Relaxed structures: Pa-3 PtP2(110) on I-42d CuInSe2(110)

2 cells of PtP2(110) on 2 of CuInSe2(110), with [1-10] along [1-10]; the film is strained by +1.6% and +1.3% in the plane and −0.7% along its normal. The learned potential PET-MAD placed the film on the substrate, for up to three pairs of terminations. DFT then relaxed up to 6 Å on each side of the interface, with the rest of the substrate held and the rest of the film rigid, and the same atoms of each slab alone.

The interface (22 Cu, 22 In, 88 P, 44 Pt and 44 Se atoms), relaxed in r2SCAN+rVV10:
220
Lattice="4.7131 6.689 0 -9.4933 6.689 0 0 0 57.6" pbc="T T F"
Se -6.941 7.616 6.961
Se 0.162 7.616 6.961
Se -2.388 4.078 7.127
Se -4.778 10.767 7.127
In -9.012 6.515 7.832
In -1.908 6.515 7.832
Cu -6.826 9.763 7.849
Cu 0.277 9.763 7.849
Cu -6.184 6.815 9.069
Cu 0.919 6.815 9.069
Se -5.91 4.343 9.173
Se 1.193 4.343 9.173
In -1.187 3.265 9.274
In -3.577 9.954 9.274
Se -3.761 7.378 9.405
Se 3.342 7.378 9.405
Se -7.209 7.451 11.173
Se -0.106 7.451 11.173
In -4.744 3.377 11.297
In 2.359 3.377 11.297
Cu -2.399 6.683 11.28
Cu 4.705 6.683 11.28
Se -2.302 4.273 11.431
Se -4.692 10.962 11.431
Se -1.115 0.937 13.221
Se -3.506 7.626 13.221
Cu -1.195 3.345 13.345
In -5.942 6.689 13.345
In 1.161 6.689 13.345
Cu -3.585 10.034 13.345
Se 1.099 4.08 13.468
Se -1.291 10.769 13.468
Se -2.453 4.08 15.267
Se -4.843 10.769 15.267
In 0 0 15.39
Cu -4.747 3.344 15.39
Cu 2.357 3.344 15.39
In -2.39 6.689 15.39
Se -7.057 7.626 15.514
Se 0.046 7.626 15.514
Se -5.862 4.282 17.313
Se 1.241 4.282 17.313
In -1.195 3.345 17.436
Cu -5.942 6.689 17.436
Cu 1.161 6.689 17.436
In -3.585 10.034 17.436
Se -3.648 7.424 17.56
Se 3.455 7.424 17.56
Se -7.199 7.424 19.358
Se -0.096 7.424 19.358
Cu 0 0 19.482
In -4.747 3.344 19.482
In 2.357 3.344 19.482
Cu -2.39 6.689 19.482
Se -2.31 4.282 19.605
Se -4.701 10.971 19.605
Se -1.115 0.937 21.404
Se -3.506 7.626 21.404
Cu -1.195 3.345 21.527
In -5.942 6.689 21.527
In 1.161 6.689 21.527
Cu -3.585 10.034 21.527
Se 1.099 4.08 21.651
Se -1.291 10.769 21.651
Se -2.439 4.104 23.433
Se -4.86 10.768 23.404
Cu -4.695 3.331 23.524
In -2.433 6.71 23.624
In 4.688 6.681 23.589
Cu -7.132 10.024 23.564
Se -7.083 7.631 23.69
Se 0.011 7.64 23.666
Se -5.811 4.306 25.401
In -1.12 3.312 25.546
Se 1.263 4.321 25.459
In -3.508 10.103 25.526
Cu -5.991 6.692 25.642
Cu 1.105 6.712 25.597
Se 3.394 7.426 25.746
Se -3.72 7.5 25.792
Se -0.226 7.466 27.432
Se -7.285 7.391 27.514
Se -4.768 11.17 27.52
Se -2.408 4.322 27.561
In 2.031 3.362 27.775
In -5.072 3.573 27.812
Cu -2.622 6.833 27.983
Cu -0.251 0.236 28.077
P -0.117 2.347 28.985
P -4.626 5.968 28.959
P 2.878 6.555 29.798
P -1.958 9.845 29.836
Pt -1.814 3.647 29.939
Pt -6.458 7.116 29.917
Pt 0.495 7.13 29.898
P -1.815 7.659 29.937
Pt -4.279 10.417 29.942
P 2.94 4.356 29.976
P 1.069 1.668 30.71
P -3.664 5.04 30.71
P -0.107 5.034 30.904
P -4.842 8.399 30.99
P -6.687 5.791 31.833
P 0.679 8.392 31.832
Pt -0.684 10.43 31.843
P -4.057 11.763 31.826
P -1.963 2.412 31.875
Pt 1.696 3.761 31.888
Pt -3.025 7.08 31.902
Pt 4.077 7.082 31.866
P -1.165 5.768 32.724
P -5.933 9.131 32.761
P 2.369 5.792 32.988
P -2.372 9.136 32.988
P 0.55 0.967 33.868
P 0.516 3.162 33.871
Pt -1.836 3.737 33.869
P -4.2 4.311 33.856
P -4.228 6.507 33.871
Pt -6.583 7.084 33.873
Pt 0.525 7.083 33.864
Pt -4.215 10.438 33.867
P 3.417 5.046 34.75
P -1.329 8.391 34.75
P 2.223 8.392 34.982
P -2.524 11.736 34.982
Pt 1.718 3.74 35.87
P -1.691 5.053 35.87
P 0.382 5.769 35.869
Pt -3.029 7.084 35.87
Pt 4.075 7.085 35.87
P -6.438 8.398 35.87
P -4.364 9.114 35.869
Pt -0.672 10.429 35.87
P 1.182 9.122 36.755
P -3.564 12.467 36.755
P 0.02 2.434 36.988
P -4.726 5.779 36.988
Pt -1.834 3.74 37.874
P 2.908 4.316 37.875
P 2.887 6.506 37.874
Pt -6.58 7.084 37.874
Pt 0.526 7.084 37.873
P -1.838 7.661 37.875
P -1.86 9.85 37.874
Pt -4.221 10.429 37.873
P 1.061 1.702 38.761
P -3.686 5.046 38.761
P -0.134 5.047 38.992
P -4.88 8.392 38.992
P -1.974 2.425 39.879
Pt 1.718 3.74 39.881
P -6.721 5.769 39.879
Pt -3.028 7.085 39.881
Pt 4.074 7.084 39.88
P 0.666 8.398 39.88
Pt -0.672 10.429 39.88
P -4.081 11.742 39.88
P -1.174 5.778 40.766
P -5.921 9.122 40.766
P 2.377 5.779 40.999
P -2.37 9.123 40.999
P 0.552 0.972 41.886
P 0.53 3.161 41.884
Pt -1.831 3.74 41.884
P -4.195 4.316 41.886
P -4.216 6.506 41.884
Pt -6.578 7.084 41.884
Pt 0.523 7.084 41.884
Pt -4.224 10.429 41.884
P 3.417 5.046 42.771
P -1.329 8.391 42.771
P 2.223 8.392 43.003
P -2.524 11.736 43.003
Pt 1.718 3.74 43.89
P -1.691 5.053 43.891
P 0.382 5.769 43.889
Pt -3.029 7.084 43.89
Pt 4.075 7.085 43.891
P -6.438 8.398 43.891
P -4.364 9.114 43.889
Pt -0.672 10.429 43.891
P 1.182 9.122 44.776
P -3.564 12.467 44.776
P 0.02 2.434 45.009
P -4.726 5.779 45.009
P 2.847 6.477 45.848
P -1.899 9.821 45.848
Pt -1.822 3.75 45.909
P 2.887 4.293 45.922
Pt -6.569 7.095 45.909
Pt 0.513 7.066 45.88
P -1.859 7.638 45.922
Pt -4.234 10.411 45.88
P 1.084 1.726 46.776
P -3.663 5.071 46.776
P -0.132 5.063 47.115
P -4.879 8.408 47.115
Pt 4.066 7.083 47.755
P 0.674 8.445 47.776
Pt -0.681 10.427 47.755
P -4.073 11.789 47.776
P -1.959 2.365 47.854
P -6.706 5.709 47.854
Pt 1.732 3.717 48.002
Pt -3.014 7.062 48.002
P -1.149 5.833 48.946
P -5.896 9.178 48.946
P 2.398 5.863 49.118
P -2.349 9.208 49.118
Pt -1.812 3.674 49.692
Pt -6.559 7.019 49.692
Pt 0.563 7.315 49.731
Pt -4.184 10.66 49.731
P -4.149 4.155 49.769
P -8.895 7.5 49.769
P 0.405 3.046 49.981
P -4.342 6.39 49.981
P -0.689 9.091 50.664
P -5.436 12.436 50.664

The strained slab of Pa-3 PtP2(110) alone (88 P and 44 Pt atoms), relaxed in r2SCAN+rVV10:
132
Lattice="4.7131 6.689 0 -9.4933 6.689 0 0 0 35.84" pbc="T T F"
P -0.57 1.763 7.082
P -5.316 5.107 7.081
P 3.056 4.403 7.777
P -1.691 7.748 7.776
P 2.891 6.663 7.989
P -1.856 10.008 7.989
Pt -1.89 3.501 8.079
Pt -6.636 6.845 8.079
Pt 0.536 7.154 8.1
Pt -4.211 10.499 8.1
P 1.018 1.625 8.693
P -3.729 4.971 8.693
P -0.14 4.995 8.847
P -4.886 8.34 8.848
Pt 1.702 3.774 9.798
Pt -3.043 7.12 9.799
P 0.622 8.447 9.939
P -4.125 11.792 9.939
P -2.015 2.371 10.012
P -6.761 5.715 10.013
Pt 4.057 7.087 10.017
Pt -0.69 10.432 10.016
P -1.19 5.768 10.678
P -5.937 9.113 10.677
P 2.338 5.754 11.022
P -2.408 9.099 11.023
P 0.562 0.996 11.946
P 0.535 3.187 11.865
Pt -1.841 3.757 11.906
P -4.185 4.341 11.945
P -4.211 6.532 11.864
Pt -6.588 7.101 11.906
Pt 0.496 7.062 11.894
Pt -4.251 10.406 11.894
P 3.402 5.04 12.792
P -1.344 8.385 12.792
P 2.208 8.386 13.023
P -2.539 11.73 13.023
Pt 1.703 3.734 13.911
P -1.706 5.047 13.911
P 0.367 5.764 13.91
Pt -3.044 7.078 13.911
Pt 4.06 7.079 13.911
P -6.452 8.392 13.911
P -4.379 9.108 13.91
Pt -0.687 10.424 13.911
P 1.167 9.117 14.796
P -3.579 12.461 14.796
P 0.005 2.428 15.029
P -4.742 5.773 15.029
Pt -1.849 3.734 15.915
P 2.893 4.311 15.916
P 2.872 6.5 15.915
Pt -6.595 7.078 15.915
Pt 0.511 7.078 15.915
P -1.853 7.655 15.916
P -1.875 9.845 15.915
Pt -4.236 10.423 15.915
P 1.046 1.696 16.802
P -3.701 5.04 16.802
P -0.149 5.041 17.034
P -4.895 8.386 17.034
P -1.989 2.419 17.92
Pt 1.703 3.735 17.922
P -6.736 5.764 17.92
Pt -3.043 7.079 17.922
Pt 4.059 7.078 17.921
P 0.651 8.392 17.921
Pt -0.687 10.423 17.921
P -4.096 11.736 17.921
P -1.189 5.772 18.807
P -5.936 9.117 18.807
P 2.362 5.773 19.04
P -2.385 9.117 19.04
P 0.537 0.966 19.927
P 0.515 3.155 19.925
Pt -1.846 3.734 19.925
P -4.21 4.311 19.927
P -4.231 6.5 19.925
Pt -6.593 7.078 19.925
Pt 0.508 7.079 19.925
Pt -4.239 10.423 19.925
P 3.402 5.04 20.812
P -1.344 8.385 20.812
P 2.208 8.386 21.044
P -2.539 11.73 21.044
Pt 1.703 3.734 21.932
P -1.706 5.047 21.932
P 0.367 5.764 21.931
Pt -3.044 7.078 21.932
Pt 4.06 7.079 21.932
P -6.452 8.392 21.932
P -4.379 9.108 21.931
Pt -0.687 10.424 21.932
P 1.167 9.117 22.817
P -3.579 12.461 22.817
P 0.005 2.428 23.05
P -4.742 5.773 23.05
P 2.832 6.471 23.889
Pt 0.498 7.06 23.922
P -1.914 9.815 23.889
Pt -4.249 10.405 23.922
Pt -1.837 3.744 23.951
P 2.872 4.288 23.963
Pt -6.584 7.089 23.951
P -1.874 7.632 23.963
P 1.069 1.72 24.817
P -3.678 5.065 24.817
P -0.147 5.058 25.156
P -4.894 8.402 25.156
Pt 4.051 7.077 25.796
P 0.659 8.439 25.817
Pt -0.696 10.421 25.796
P -4.088 11.783 25.817
P -1.974 2.359 25.895
P -6.721 5.703 25.895
Pt 1.717 3.711 26.043
Pt -3.029 7.056 26.043
P -1.164 5.828 26.987
P -5.911 9.172 26.987
P 2.383 5.857 27.159
P -2.364 9.202 27.159
Pt -1.827 3.668 27.733
Pt -6.574 7.013 27.733
P -4.164 4.15 27.81
Pt 0.547 7.31 27.772
P -8.91 7.494 27.81
Pt -4.199 10.654 27.772
P 0.39 3.04 28.022
P -4.357 6.384 28.022
P 4.042 5.741 28.706
P -0.704 9.085 28.706
